Relaxed crystal structures

Rb2AgVS4 (Fddd), relaxed in PBE:
{"group": "Fddd", "origin": 2, "cell": {"a": 5.835, "b": 13.744, "c": 23.773}, "sites": [["Rb", "16g", 0.125, 0.125, 0.446], ["Ag", "8a", 0.125, 0.125, 0.125], ["V", "8b", 0.125, 0.125, 0.625], ["S", "32h", 0.0783, 0.2798, 0.9291]]}

Rb2Pd3S4 (Fmmm), relaxed in PBE:
{"group": "Fmmm", "cell": {"a": 6.36, "b": 10.711, "c": 13.782}, "sites": [["Rb", "8i", 0, 0, 0.3427], ["Pd", "4a", 0, 0, 0], ["Pd", "8e", 0.25, 0.25, 0], ["S", "16m", 0, 0.1682, 0.1108]]}

Rb2Ni3S4 (Fmmm), relaxed in PBE:
{"group": "Fmmm", "cell": {"a": 5.928, "b": 10.033, "c": 14.146}, "sites": [["Rb", "8i", 0, 0, 0.3423], ["Ni", "4a", 0, 0, 0], ["Ni", "8e", 0.25, 0.25, 0], ["S", "16m", 0, 0.1677, 0.1012]]}

Rb2NiS2 (Immm), relaxed in PBE:
{"group": "Immm", "cell": {"a": 9.98, "b": 7.327, "c": 3.495}, "sites": [["Ni", "2a", 0, 0, 0], ["S", "4h", 0, 0.1963, 0.5], ["Rb", "4f", 0.1897, 0.5, 0]]}

RbRhS2 (R-3m), relaxed in PBE:
{"group": "R-3m", "cell": {"a": 3.746, "c": 21.147}, "sites": [["Rb", "3a", 0, 0, 0], ["Rh", "3b", 0, 0, 0.5], ["S", "6c", 0, 0, 0.2191]]}

Rb2CrS4 (C2/m), relaxed in PBE:
{"group": "C2/m", "cell": {"a": 14.74, "b": 6.916, "c": 9.96, "beta": 119.77}, "sites": [["Rb", "4i", 0.5932, 0, 0.3176], ["Rb", "4i", 0.8622, 0, 0.2256], ["Cr", "4i", 0.195, 0, 0.2118], ["S", "4i", 0.3591, 0, 0.3205], ["S", "4i", 0.1454, 0, 0.3769], ["S", "8j", 0.1377, 0.2418, 0.0719]]}

Rb2Ni3S4 (P63/mmc), relaxed in PBE:
{"group": "P6_3/mmc", "cell": {"a": 5.859, "c": 14.542}, "sites": [["Rb", "4f", "1/3", "2/3", 0.4038], ["Ni", "6h", 0.8334, 0.6668, 0.25], ["S", "4e", 0, 0, 0.1523], ["S", "4f", "1/3", "2/3", 0.651]]}

RbNbS2 (P63/mmc), relaxed in PBE:
{"group": "P6_3/mmc", "cell": {"a": 3.501, "c": 16.179}, "sites": [["Rb", "2a", 0, 0, 0], ["Nb", "2b", 0, 0, 0.25], ["S", "4f", "1/3", "2/3", 0.1557]]}
